Relaxed structures: P63/mmc MoSe2(0001) on F-43m GaAs(100)

10 cells of MoSe2(0001) on 6 of GaAs(100), with [1-100] along [001]; the film is strained by +2.4% and −1.5% in the plane and +0.1% along its normal. The learned potential PET-MAD placed the film on the substrate, for up to three pairs of terminations. DFT then relaxed up to 6 Å on each side of the interface, with the rest of the substrate held and the rest of the film rigid, and the same atoms of each slab alone.

The interface (48 As, 48 Ga, 40 Mo and 80 Se atoms), relaxed in r2SCAN+rVV10:
216
Lattice="3.9949 3.9949 0 -11.9848 11.9848 0 0 0 60.48" pbc="T T F"
Ga 0.001 -0.001 7.031
Ga -3.994 3.994 7.031
Ga -7.989 7.989 7.031
As -0.006 2.286 7.126
As -0.003 5.702 7.126
As -4.001 6.281 7.126
As -3.998 9.697 7.126
As -7.996 10.276 7.126
As -7.993 13.692 7.126
Ga 1.994 1.995 8.634
Ga -2.001 5.99 8.634
Ga 1.993 5.991 8.633
Ga -5.996 9.985 8.634
Ga -2.002 9.986 8.633
Ga -5.997 13.981 8.633
As -2 3.992 10.081
As 1.999 3.991 10.08
As -5.995 7.987 10.081
As -1.996 7.986 10.08
As -9.99 11.982 10.081
As -5.991 11.981 10.08
Ga 0 0 11.489
Ga -3.995 3.995 11.489
Ga 0 3.995 11.489
Ga -7.99 7.99 11.489
Ga -3.995 7.99 11.489
Ga -7.99 11.985 11.489
As 0 1.998 12.901
As -3.995 5.992 12.901
As 0 5.992 12.901
As -7.99 9.987 12.901
As -3.995 9.987 12.901
As -7.99 13.982 12.901
Ga -1.997 1.998 14.314
Ga 1.997 1.997 14.314
Ga -5.992 5.992 14.314
Ga -1.997 5.992 14.314
Ga -9.987 9.987 14.314
Ga -5.992 9.987 14.314
As -1.997 3.995 15.726
As 1.997 3.995 15.726
As -5.992 7.99 15.726
As -1.997 7.99 15.726
As -9.987 11.985 15.726
As -5.992 11.985 15.726
Ga 0 0 17.138
Ga -3.995 3.995 17.138
Ga 0 3.995 17.138
Ga -7.99 7.99 17.138
Ga -3.995 7.99 17.138
Ga -7.99 11.985 17.138
As 0 1.998 18.551
As -3.995 5.992 18.551
As 0 5.992 18.551
As -7.99 9.987 18.551
As -3.995 9.987 18.551
As -7.99 13.982 18.551
Ga -1.997 1.998 19.963
Ga 1.998 1.998 19.963
Ga -5.992 5.992 19.963
Ga -1.997 5.992 19.963
Ga -9.987 9.987 19.963
Ga -5.992 9.987 19.963
As -1.997 3.995 21.376
As 1.997 3.995 21.376
As -5.992 7.99 21.376
As -1.997 7.99 21.376
As -9.987 11.985 21.376
As -5.992 11.985 21.376
Ga -0.001 0.006 22.79
Ga -3.994 3.996 22.791
Ga 0.001 4.003 22.789
Ga -7.989 7.99 22.787
Ga -3.996 7.983 22.784
Ga -7.989 11.992 22.779
As -0.004 2.005 24.194
As -3.988 5.993 24.202
As 0.008 5.998 24.202
As -7.983 9.998 24.182
As -3.989 9.981 24.185
As -7.996 13.982 24.192
Ga -1.991 2.007 25.636
Ga 1.987 2.002 25.623
Ga -1.986 5.999 25.631
Ga -9.982 9.995 25.603
Ga -5.984 9.992 25.61
Ga -1.997 9.985 25.621
As -2.265 4.016 27.131
As 2.297 3.992 27.111
As -6.295 7.991 27.103
As -1.72 7.994 27.143
As -10.268 11.974 27.128
As -5.684 12.004 27.104
Ga -7.974 11.986 27.329
Ga -4.013 8.012 27.421
Ga 0.02 3.996 27.538
Se -0.541 0.608 30.448
Se -2.962 2.997 30.444
Se -5.338 5.411 30.45
Se -2.151 6.198 30.441
Se -7.753 7.797 30.445
Se -10.144 10.189 30.444
Se -6.958 10.987 30.448
Se -9.332 13.399 30.448
Se 0.232 3.804 30.452
Se -4.53 8.605 30.456
Mo 0.793 1.944 32.097
Mo -1.623 4.347 32.091
Mo 1.594 5.148 32.092
Mo -3.995 6.743 32.1
Mo -0.813 7.54 32.096
Mo -6.409 9.135 32.092
Mo -3.197 9.95 32.102
Mo -8.806 11.537 32.097
Mo -5.607 12.332 32.098
Mo -7.998 14.736 32.102
Se -0.552 0.612 33.749
Se -2.952 3.001 33.744
Se 0.242 3.805 33.739
Se -2.149 6.198 33.75
Se -4.546 8.602 33.745
Se -10.141 10.193 33.75
Se -6.95 10.989 33.745
Se -9.341 13.392 33.75
Se -5.34 5.404 33.75
Se -7.746 7.803 33.751
Se 0.814 1.977 37.002
Se -1.583 4.374 37.002
Se 1.613 5.173 37.002
Se -3.98 6.771 37.002
Se -0.784 7.57 37.002
Se -6.377 9.168 37.002
Se -3.181 9.967 37.002
Se -8.774 11.565 37.002
Se -5.578 12.364 37.002
Se -7.975 14.761 37.002
Mo -0.527 0.636 38.658
Mo -2.924 3.033 38.658
Mo 0.272 3.832 38.658
Mo -5.321 5.43 38.658
Mo -2.125 6.229 38.658
Mo -7.718 7.827 38.658
Mo -4.522 8.626 38.658
Mo -10.115 10.224 38.658
Mo -6.919 11.023 38.658
Mo -9.316 13.42 38.658
Se 0.813 1.977 40.313
Se -1.584 4.374 40.313
Se 1.612 5.173 40.313
Se -3.981 6.771 40.313
Se -0.785 7.57 40.313
Se -6.378 9.168 40.313
Se -3.182 9.967 40.313
Se -8.775 11.565 40.313
Se -5.579 12.364 40.313
Se -7.976 14.761 40.313
Se -0.523 0.638 43.575
Se -2.92 3.035 43.575
Se 0.276 3.833 43.575
Se -5.317 5.431 43.575
Se -2.121 6.231 43.575
Se -7.714 7.829 43.575
Se -4.518 8.627 43.575
Se -10.111 10.226 43.575
Se -6.915 11.024 43.575
Se -9.312 13.421 43.575
Mo 0.818 1.979 45.229
Mo -1.579 4.376 45.229
Mo 1.617 5.175 45.229
Mo -3.976 6.773 45.229
Mo -0.78 7.572 45.229
Mo -6.373 9.17 45.229
Mo -3.177 9.969 45.229
Mo -8.77 11.567 45.229
Mo -5.574 12.366 45.229
Mo -7.971 14.763 45.229
Se -0.522 0.637 46.882
Se -2.919 3.034 46.882
Se 0.277 3.833 46.882
Se -5.315 5.431 46.882
Se -2.12 6.23 46.882
Se -7.712 7.828 46.882
Se -4.517 8.627 46.882
Se -10.109 10.225 46.882
Se -6.913 11.024 46.882
Se -9.31 13.421 46.882
Se 0.815 1.986 50.181
Se -1.582 4.383 50.181
Se 1.614 5.181 50.181
Se -3.979 6.779 50.181
Se -0.783 7.578 50.181
Se -6.376 9.176 50.181
Se -3.18 9.975 50.181
Se -8.773 11.573 50.181
Se -5.577 12.372 50.181
Se -7.974 14.769 50.181
Mo -0.526 0.644 51.826
Mo -2.923 3.041 51.826
Mo 0.273 3.84 51.826
Mo -5.32 5.438 51.826
Mo -2.124 6.237 51.826
Mo -7.717 7.835 51.826
Mo -4.521 8.634 51.826
Mo -10.114 10.232 51.826
Mo -6.918 11.031 51.826
Mo -9.315 13.428 51.826
Se 0.816 1.986 53.476
Se -1.581 4.383 53.476
Se 1.615 5.182 53.476
Se -3.977 6.78 53.476
Se -0.782 7.579 53.476
Se -6.374 9.177 53.476
Se -3.178 9.976 53.476
Se -8.771 11.574 53.476
Se -5.575 12.373 53.476
Se -7.972 14.77 53.476

The strained slab of P63/mmc MoSe2(0001) alone (40 Mo and 80 Se atoms), relaxed in r2SCAN+rVV10:
120
Lattice="3.9949 3.9949 0 -11.9848 11.9848 0 0 0 38.4" pbc="T T F"
Se -0.57 0.618 7.687
Se -2.967 3.015 7.686
Se 0.229 3.814 7.687
Se -5.364 5.411 7.686
Se -2.168 6.21 7.686
Se -7.76 7.808 7.687
Se -4.565 8.607 7.687
Se -10.157 10.205 7.687
Se -6.961 11.004 7.687
Se -9.358 13.402 7.687
Mo 0.772 1.96 9.336
Mo -1.625 4.356 9.336
Mo 1.571 5.156 9.336
Mo -4.022 6.752 9.336
Mo -0.827 7.552 9.336
Mo -6.419 9.149 9.336
Mo -3.223 9.948 9.336
Mo -8.815 11.547 9.336
Mo -5.62 12.346 9.336
Mo -8.016 14.743 9.336
Se -0.569 0.618 10.987
Se -2.967 3.015 10.988
Se 0.229 3.814 10.988
Se -5.364 5.411 10.988
Se -2.168 6.21 10.988
Se -7.76 7.808 10.988
Se -4.565 8.607 10.988
Se -10.157 10.205 10.987
Se -6.961 11.004 10.988
Se -9.358 13.402 10.987
Se 0.775 1.97 14.262
Se -1.621 4.367 14.262
Se 1.575 5.166 14.262
Se -4.018 6.764 14.262
Se -0.822 7.563 14.262
Se -6.415 9.161 14.262
Se -3.219 9.96 14.262
Se -8.812 11.557 14.262
Se -5.616 12.357 14.262
Se -8.013 14.754 14.262
Mo -0.565 0.628 15.917
Mo -2.962 3.025 15.917
Mo 0.234 3.824 15.917
Mo -5.359 5.422 15.917
Mo -2.163 6.221 15.917
Mo -7.756 7.819 15.917
Mo -4.56 8.618 15.917
Mo -10.153 10.216 15.917
Mo -6.957 11.015 15.917
Mo -9.354 13.412 15.917
Se 0.775 1.97 17.573
Se -1.622 4.367 17.573
Se 1.574 5.165 17.573
Se -4.019 6.763 17.573
Se -0.823 7.562 17.573
Se -6.416 9.16 17.573
Se -3.22 9.959 17.573
Se -8.813 11.557 17.573
Se -5.617 12.356 17.573
Se -8.014 14.753 17.573
Se -0.561 0.63 20.835
Se -2.958 3.027 20.835
Se 0.238 3.826 20.835
Se -5.355 5.424 20.835
Se -2.159 6.223 20.835
Se -7.752 7.821 20.835
Se -4.556 8.62 20.835
Se -10.149 10.218 20.835
Se -6.953 11.017 20.835
Se -9.35 13.414 20.835
Mo 0.78 1.972 22.488
Mo -1.617 4.369 22.488
Mo 1.579 5.168 22.488
Mo -4.014 6.766 22.488
Mo -0.818 7.564 22.488
Mo -6.411 9.162 22.488
Mo -3.215 9.961 22.488
Mo -8.808 11.559 22.488
Mo -5.612 12.358 22.488
Mo -8.009 14.755 22.488
Se -0.56 0.63 24.142
Se -2.957 3.027 24.142
Se 0.239 3.826 24.142
Se -5.354 5.424 24.142
Se -2.158 6.223 24.142
Se -7.751 7.821 24.142
Se -4.555 8.62 24.142
Se -10.148 10.218 24.142
Se -6.952 11.017 24.142
Se -9.349 13.414 24.142
Se 0.777 1.978 27.44
Se -1.62 4.375 27.44
Se 1.576 5.174 27.44
Se -4.017 6.772 27.44
Se -0.821 7.571 27.44
Se -6.414 9.169 27.44
Se -3.218 9.968 27.44
Se -8.811 11.566 27.44
Se -5.615 12.365 27.44
Se -8.012 14.762 27.44
Mo -0.564 0.637 29.085
Mo -2.961 3.034 29.085
Mo 0.235 3.833 29.085
Mo -5.358 5.431 29.085
Mo -2.162 6.229 29.085
Mo -7.755 7.827 29.085
Mo -4.559 8.626 29.085
Mo -10.152 10.224 29.085
Mo -6.956 11.023 29.085
Mo -9.353 13.42 29.085
Se 0.778 1.978 30.735
Se -1.619 4.375 30.735
Se 1.577 5.174 30.735
Se -4.016 6.772 30.735
Se -0.82 7.571 30.735
Se -6.413 9.169 30.735
Se -3.217 9.968 30.735
Se -8.81 11.566 30.735
Se -5.614 12.365 30.735
Se -8.011 14.762 30.735

The interface (48 As, 48 Ga, 40 Mo and 80 Se atoms), relaxed in r2SCAN+rVV10:
216
Lattice="3.9949 3.9949 0 -11.9848 11.9848 0 0 0 64" pbc="T T F"
As 0.002 5.972 7.506
As -3.992 9.967 7.506
As -7.987 13.962 7.506
Ga -1.498 5.989 9.291
Ga 1.494 5.989 9.298
Ga -5.493 9.984 9.291
Ga -2.501 9.984 9.298
Ga -9.488 13.979 9.291
Ga -6.496 13.979 9.298
As -1.998 3.994 10.618
As 1.998 3.991 10.619
As -5.993 7.989 10.618
As -1.997 7.986 10.619
As -9.988 11.984 10.618
As -5.991 11.981 10.619
Ga -0.001 3.974 12.05
Ga -3.996 7.969 12.05
Ga -7.991 11.964 12.05
Ga 0 0.022 12.051
Ga -3.995 4.017 12.051
Ga -7.99 8.011 12.051
As 0 1.998 13.466
As -3.995 5.992 13.466
As 0 5.992 13.466
As -7.99 9.987 13.466
As -3.995 9.987 13.466
As -7.99 13.982 13.466
Ga -1.997 1.998 14.878
Ga 1.997 1.997 14.878
Ga -5.992 5.992 14.878
Ga -1.997 5.992 14.878
Ga -9.987 9.987 14.878
Ga -5.992 9.987 14.878
As -1.997 3.995 16.291
As 1.997 3.995 16.291
As -5.992 7.99 16.291
As -1.997 7.99 16.291
As -9.987 11.985 16.291
As -5.992 11.985 16.291
Ga 0 0 17.703
Ga -3.995 3.995 17.703
Ga 0 3.995 17.703
Ga -7.99 7.99 17.703
Ga -3.995 7.99 17.703
Ga -7.99 11.985 17.703
As 0 1.998 19.116
As -3.995 5.992 19.116
As 0 5.992 19.116
As -7.99 9.987 19.116
As -3.995 9.987 19.116
As -7.99 13.982 19.116
Ga -1.997 1.998 20.528
Ga 1.998 1.998 20.528
Ga -5.992 5.992 20.528
Ga -1.997 5.992 20.528
Ga -9.987 9.987 20.528
Ga -5.992 9.987 20.528
As -1.997 3.995 21.94
As 1.997 3.995 21.94
As -5.992 7.99 21.94
As -1.997 7.99 21.94
As -9.987 11.985 21.94
As -5.992 11.985 21.94
Ga 0 0 23.353
Ga -3.995 3.995 23.353
Ga 0 3.995 23.353
Ga -7.99 7.99 23.353
Ga -3.995 7.99 23.353
Ga -7.99 11.985 23.353
As -4.058 5.998 24.717
As -7.958 13.996 24.739
As 0.051 1.976 24.821
As -0.035 5.984 24.756
As -7.938 9.989 24.812
As -4.019 9.984 24.759
Ga -2.087 5.98 26.121
Ga -2.034 2.038 26.167
Ga -9.983 10.026 26.157
Ga -2.044 9.954 26.16
Ga -9.858 14.023 26.227
Ga -5.925 9.92 26.281
As -2.078 4.011 27.51
As -2.003 7.975 27.561
As -9.936 12.022 27.648
As -5.962 12.042 27.596
As -5.942 7.844 27.716
As 2.058 4.026 27.763
Ga 0.099 1.117 28.705
Ga -3.852 7.095 28.832
Ga -7.975 8.477 28.933
Ga -7.927 11.498 28.934
Ga -0.009 7.503 28.971
Ga -0.911 5.144 29.468
As 0.82 3.268 29.8
As -3.292 5.413 30.461
As -7.416 9.984 30.622
Se -0.298 1.21 33.333
Se -2.706 3.614 33.348
Se 0.493 4.417 33.337
Se -9.08 13.989 33.349
Se -5.119 6.02 33.388
Se -1.902 6.829 33.363
Se -7.489 8.391 33.416
Se -4.3 9.212 33.388
Se -9.879 10.795 33.368
Se -6.68 11.609 33.396
Mo 1.04 2.558 34.983
Mo -1.358 4.957 34.991
Mo 1.842 5.752 34.988
Mo -3.756 7.349 35.025
Mo -0.554 8.155 35.016
Mo -6.149 9.748 35.044
Mo -8.552 12.147 35.021
Mo -5.35 12.954 35.044
Mo -7.748 15.342 35.002
Mo -2.958 10.539 35.063
Se -0.302 1.223 36.64
Se -2.686 3.607 36.648
Se 0.499 4.411 36.636
Se -5.082 5.999 36.688
Se -1.89 6.799 36.66
Se -7.496 8.41 36.703
Se -4.3 9.19 36.697
Se -9.902 10.819 36.676
Se -6.703 11.611 36.687
Se -9.101 14.011 36.652
Se 1.072 2.589 39.949
Se -1.325 4.986 39.949
Se 1.871 5.785 39.949
Se -3.722 7.383 39.949
Se -0.526 8.182 39.949
Se -6.119 9.78 39.949
Se -2.923 10.579 39.949
Se -8.516 12.177 39.949
Se -5.32 12.976 39.949
Se -7.717 15.373 39.949
Mo -0.269 1.248 41.604
Mo -2.666 3.645 41.604
Mo 0.53 4.444 41.604
Mo -5.063 6.042 41.604
Mo -1.867 6.841 41.604
Mo -7.46 8.439 41.604
Mo -4.264 9.238 41.604
Mo -9.857 10.836 41.604
Mo -6.661 11.635 41.604
Mo -9.058 14.032 41.604
Se 1.071 2.589 43.26
Se -1.326 4.986 43.26
Se 1.87 5.785 43.26
Se -3.723 7.383 43.26
Se -0.527 8.182 43.26
Se -6.12 9.78 43.26
Se -2.924 10.579 43.26
Se -8.517 12.177 43.26
Se -5.321 12.976 43.26
Se -7.718 15.373 43.26
Se -0.265 1.25 46.522
Se -2.662 3.647 46.522
Se 0.534 4.446 46.522
Se -5.059 6.043 46.522
Se -1.863 6.843 46.522
Se -7.456 8.441 46.522
Se -4.26 9.239 46.522
Se -9.853 10.838 46.522
Se -6.657 11.637 46.522
Se -9.054 14.033 46.522
Mo 1.076 2.591 48.175
Mo -1.321 4.988 48.175
Mo 1.875 5.787 48.175
Mo -3.718 7.385 48.175
Mo -0.522 8.184 48.175
Mo -6.115 9.782 48.175
Mo -2.919 10.581 48.175
Mo -8.512 12.179 48.175
Mo -5.316 12.978 48.175
Mo -7.713 15.375 48.175
Se -0.263 1.249 49.829
Se -2.66 3.646 49.829
Se 0.535 4.445 49.829
Se -5.057 6.043 49.829
Se -1.861 6.842 49.829
Se -7.454 8.44 49.829
Se -4.258 9.239 49.829
Se -9.851 10.837 49.829
Se -6.655 11.636 49.829
Se -9.052 14.033 49.829
Se 1.073 2.598 53.127
Se -1.324 4.995 53.127
Se 1.872 5.793 53.127
Se -3.721 7.391 53.127
Se -0.525 8.19 53.127
Se -6.118 9.788 53.127
Se -2.922 10.587 53.127
Se -8.515 12.185 53.127
Se -5.319 12.984 53.127
Se -7.716 15.381 53.127
Mo -0.268 1.256 54.772
Mo -2.665 3.653 54.772
Mo 0.531 4.452 54.772
Mo -5.062 6.05 54.772
Mo -1.866 6.849 54.772
Mo -7.459 8.447 54.772
Mo -4.263 9.246 54.772
Mo -9.856 10.844 54.772
Mo -6.66 11.643 54.772
Mo -9.057 14.04 54.772
Se 1.075 2.598 56.422
Se -1.322 4.995 56.422
Se 1.874 5.794 56.422
Se -3.719 7.392 56.422
Se -0.523 8.191 56.422
Se -6.116 9.789 56.422
Se -2.92 10.588 56.422
Se -8.513 12.186 56.422
Se -5.317 12.985 56.422
Se -7.714 15.382 56.422
